Computed properties of Y3PdZn2Al3 (P-62m)

This crystal was built from Y3NiZn2Al3 (P-62m; itself a constructed crystal) by replacing Ni by Pd.

VASP relaxed the cell in r2SCAN, with PBE PAW potentials (Al, Zn, Y_sv, Pd), a 450 eV cutoff, Gaussian smearing of 0.1 eV. A copy was also relaxed with PBEsol (VASP), the machine-learned potential SevenNet-l3i5 and MS-B86bl (VASP).

Computing times, on virtual CPUs of a shared Intel Xeon server
Method | k-points | One run
r2SCAN (VASP) | 5×5×8 | 3.2 min on 2 CPUs
PBEsol (VASP) | 5×5×8 | 2.2 min on 1 CPU
MS-B86bl (VASP) | 5×5×8 | 2.2 min on 4 CPUs
SevenNet-l3i5 | n/a | under 1 s on 1 CPU
One run is the wall time to compute the 9-atom cell from scratch, at fixed geometry with those k-points, plus any analysis of its bands, orbitals and charges, which differs between methods.

MS-B86bl is a meta-GGA “made simple”, meant for molecules on metals. The density of states is a broadened average over interpolated bands, and can be 20% or more from the value at the Fermi level itself.

The crystal is hexagonal (P-62m). Its primitive cell in POSCAR format:
Y3PdZn2Al3
1.0
0 6.0083 3.4689
0 -6.0083 3.4689
4.3305 0 0
Al Pd Zn Y
3 1 2 3
Direct
0.7666 0 0.5
0.2334 0.2334 0.5
0 0.7666 0.5
0 0 0
0.3333 0.6667 0.5
0.6667 0.3333 0.5
0.4171 0 0
0.5829 0.5829 0
0 0.4171 0

Property | Method and value
Formation energy (eV/atom) | r2SCAN gives −0.687, PBEsol gives −0.642, SevenNet-l3i5 gives −0.648, MS-B86bl gives −0.660
Volume per atom (Å³) | r2SCAN gives 20.06, PBEsol gives 19.53, SevenNet-l3i5 gives 20.30, MS-B86bl gives 20.26
Bulk modulus (GPa) | SevenNet-l3i5 gives 78
Density of states at E_F (states/eV per atom) | r2SCAN gives 0.60, PBEsol gives 0.68, MS-B86bl gives 0.68

It has no band gap in r2SCAN.

At 0 K, SevenNet-l3i5 finds no imaginary vibration in a supercell of 18 atoms.